Relaxed surfaces of BaV2O6 (P-31m)

Miller indices refer to the conventional cell with roughly a = 5.0 Å, c = 5.5 Å. A slab's termination, or an adsorbate's site, needn't be the most stable one. Unless it was free, the lattice is the bulk crystal's, which may come from another functional.

A (10-11) slab (4 Ba, 24 O and 8 V atoms), relaxed in r2SCAN+rVV10 with the first 16 atoms held:
36
Lattice="5.0161 0 0 2.5081 7.0388 0 0 0 28.1089" pbc="T T F"
O 3.952 4.531 11.404
V 2.508 5.643 11.776
O 6.46 4.124 11.923
Ba 2.508 1.677 12.345
O 6.08 6.269 12.768
V 5.016 4.749 12.915
O 3.572 5.862 13.286
O 4.636 2.987 13.373
O 5.397 4.725 14.736
O 1.444 1.85 14.822
V 5.016 2.962 15.194
O 3.952 1.443 15.341
Ba 2.508 6.035 15.763
O 3.572 3.588 16.186
V 2.508 2.069 16.333
O 6.08 3.181 16.705
O 2.915 2.738 7.668
O 4.033 0.237 7.926
O 4.117 6.667 8.477
V 2.646 1.414 8.595
Ba 4.906 4.121 9.024
V 0.135 0.099 9.222
O 1.034 1.806 9.265
O 2.084 5.535 9.852
O 3.603 1.607 9.969
O 0.44 0.215 11.179
O 2.068 0.458 16.93
O 6.429 6.105 18.139
O 2.932 2.177 18.257
O 3.983 5.905 18.844
V 2.373 0.574 18.887
Ba 5.126 3.59 19.085
V 2.37 6.298 19.514
O 0.899 1.045 19.631
O 3.491 0.436 20.182
O 2.101 4.973 20.441

A (11-22) slab (6 Ba, 36 O and 12 V atoms), relaxed in r2SCAN+rVV10 with the first 18 atoms held:
54
Lattice="7.4723 0 0 0 8.6881 0 0 0 26.0138" pbc="T T F"
O 0.705 0 11.618
O 5.571 2.502 12.031
O 5.571 6.187 12.031
Ba 3.367 0 12.077
V 7.103 1.448 12.077
O 1.164 2.502 12.124
O 1.164 6.187 12.124
V 7.103 7.24 12.077
O 6.029 0 12.537
O 2.389 4.344 13.477
O 7.254 1.842 13.889
V 1.315 2.896 13.936
Ba 5.051 4.344 13.936
V 1.315 5.792 13.936
O 7.254 6.846 13.889
O 2.848 1.842 13.983
O 2.848 6.846 13.983
O 0.241 4.344 14.396
O 4.438 0 7.893
O 2.381 2.316 7.935
O 2.381 6.372 7.935
Ba 7.324 0 8.467
O 5.174 2.391 8.508
O 5.174 6.298 8.508
V 3.507 1.411 8.683
V 3.507 7.277 8.683
O 2.438 0 9.246
O 6.591 4.344 9.87
O 6.97 1.811 10.238
V 5.469 2.91 10.151
Ba 1.821 4.344 10.24
V 5.469 5.779 10.151
O 6.97 6.877 10.238
O 3.708 1.976 10.339
O 3.708 6.712 10.339
O 4.402 4.344 10.609
O 4.016 0 15.405
O 4.711 2.368 15.675
O 4.711 6.32 15.675
Ba 6.597 0 15.774
O 1.448 2.533 15.775
O 1.448 6.155 15.775
V 2.949 1.435 15.862
V 2.949 7.254 15.862
O 1.827 0 16.144
O 5.98 4.344 16.768
V 4.911 2.933 17.331
V 4.911 5.755 17.331
O 3.244 1.954 17.506
Ba 1.094 4.344 17.546
O 3.244 6.735 17.506
O 6.038 2.028 18.079
O 3.98 4.344 18.121
O 6.038 6.66 18.079

A (11-20) slab (5 Ba, 30 O and 10 V atoms), relaxed in r2SCAN+rVV10 with the first 15 atoms held:
45
Lattice="5.5384 0 0 0 8.6881 0 0 0 27.9597" pbc="T T F"
O 3.874 0 11.852
O 3.874 2.502 12.536
O 3.874 6.187 12.536
O 1.665 1.842 12.916
O 1.665 6.846 12.916
O 1.665 4.344 13.599
Ba 0 0 13.98
V 2.769 2.896 13.98
V 2.769 5.792 13.98
O 3.874 4.344 14.36
O 3.874 1.842 15.044
O 3.874 6.846 15.044
O 1.665 2.502 15.424
O 1.665 6.187 15.424
O 1.665 0 16.107
O 2.051 1.925 7.827
O 2.051 6.763 7.827
O 1.141 4.344 8.816
V 2.313 2.962 9.035
O 3.546 4.344 9.016
V 2.313 5.727 9.035
Ba 5.534 0 9.274
O 3.712 1.926 10.004
O 3.712 6.763 10.004
O 1.404 2.383 10.468
O 1.404 6.305 10.468
O 1.681 0 11.138
Ba 5.354 4.344 11.345
V 2.793 1.463 11.466
V 2.793 7.225 11.466
V 2.745 1.463 16.494
V 2.745 7.225 16.494
Ba 0.184 4.344 16.615
O 3.858 0 16.822
O 4.134 2.383 17.491
O 4.134 6.305 17.491
O 1.827 1.926 17.956
O 1.827 6.763 17.956
Ba 0.004 0 18.685
V 3.226 2.962 18.925
O 1.992 4.344 18.943
V 3.226 5.727 18.925
O 4.397 4.344 19.144
O 3.487 1.925 20.133
O 3.487 6.763 20.133

A (10-10) slab (6 Ba, 36 O and 12 V atoms), relaxed in r2SCAN+rVV10 with the first 24 atoms held:
54
Lattice="5.0161 0 0 0 11.0769 0 0 0 28.8322" pbc="T T F"
Ba 2.508 0 12.244
O 4.636 1.665 12.244
O 0.381 3.874 12.244
Ba 2.508 5.538 12.244
O 4.636 7.203 12.244
O 0.381 9.412 12.244
V 0 2.769 13.692
V 0 8.308 13.692
O 1.444 1.665 14.087
O 3.572 3.874 14.087
O 1.444 7.203 14.087
O 3.572 9.412 14.087
O 3.952 1.665 14.746
O 1.064 3.874 14.746
O 3.952 7.203 14.746
O 1.064 9.412 14.746
V 2.508 2.769 15.14
V 2.508 8.308 15.14
Ba 0 0 16.588
O 2.128 1.665 16.588
O 2.889 3.874 16.588
Ba 0 5.538 16.588
O 2.128 7.203 16.588
O 2.889 9.412 16.588
O 2.062 1.891 7.855
O 2.955 9.185 7.854
Ba 0 0 8.202
V 2.29 2.353 9.419
V 2.727 8.723 9.419
O 0.934 3.672 9.683
O 4.082 7.404 9.684
O 3.866 1.574 9.76
O 1.15 9.502 9.759
O 1.291 1.332 10.323
O 3.725 9.744 10.323
O 3.364 3.747 10.471
O 1.652 7.33 10.471
V 4.839 2.914 10.787
V 0.177 8.163 10.787
V 2.685 2.624 18.045
V 2.331 8.452 18.045
O 4.161 1.791 18.361
O 0.856 9.286 18.361
O 1.217 4.206 18.509
O 3.8 6.871 18.51
O 1.574 1.866 19.149
O 3.658 3.964 19.072
O 1.358 7.113 19.073
O 3.442 9.211 19.148
V 0.218 3.186 19.413
V 4.798 7.892 19.413
Ba 2.508 5.539 20.63
O 0.446 3.648 20.978
O 4.569 7.43 20.978

A (10-11) slab (6 Ba, 36 O and 12 V atoms), relaxed in r2SCAN+rVV10 with the first 18 atoms held:
54
Lattice="5.0161 0 0 2.5081 7.0388 0 0 0 34.945" pbc="T T F"
O 5.397 4.725 14.736
O 1.444 1.85 14.822
V 5.016 2.962 15.194
O 3.952 1.443 15.341
Ba 2.508 6.035 15.763
O 3.572 3.588 16.186
V 2.508 2.069 16.333
O 6.08 3.181 16.705
O 2.128 0.306 16.791
O 2.889 2.044 18.154
O 6.46 6.207 18.241
V 2.508 0.281 18.612
O 3.952 5.801 18.759
Ba 5.016 3.354 19.182
O 1.064 0.907 19.604
V 2.508 6.426 19.751
O 3.572 0.5 20.123
O 2.128 4.664 20.209
O 2.91 2.84 7.75
O 3.967 0.3 7.923
O 4.049 6.786 8.461
V 2.582 1.49 8.634
Ba 4.953 4.28 8.933
V 5.065 0.186 9.229
O 0.971 1.918 9.254
O 2.067 5.677 9.925
O 3.556 1.548 10.021
O 0.553 0.355 11.231
O 4.103 4.658 11.365
V 2.595 5.896 11.919
O 1.595 4.111 12.054
Ba 2.488 1.638 12.448
O 6.106 6.326 12.706
V 5.126 4.594 12.788
O 4.633 2.953 13.334
O 3.601 5.884 13.324
O 3.923 3.505 21.621
O 2.891 6.435 21.611
O 1.418 3.062 22.239
V 2.398 4.795 22.157
Ba 2.528 0.711 22.497
O 5.929 5.278 22.891
V 4.929 3.493 23.026
O 3.422 4.73 23.58
O 4.463 1.995 23.715
O 1.46 0.802 24.925
O 5.457 3.711 25.02
O 4.045 0.432 25.691
V 4.967 2.164 25.716
Ba 2.571 5.108 26.012
V 2.434 0.86 26.311
O 3.475 2.603 26.484
O 1.049 2.05 27.022
O 4.615 6.549 27.195
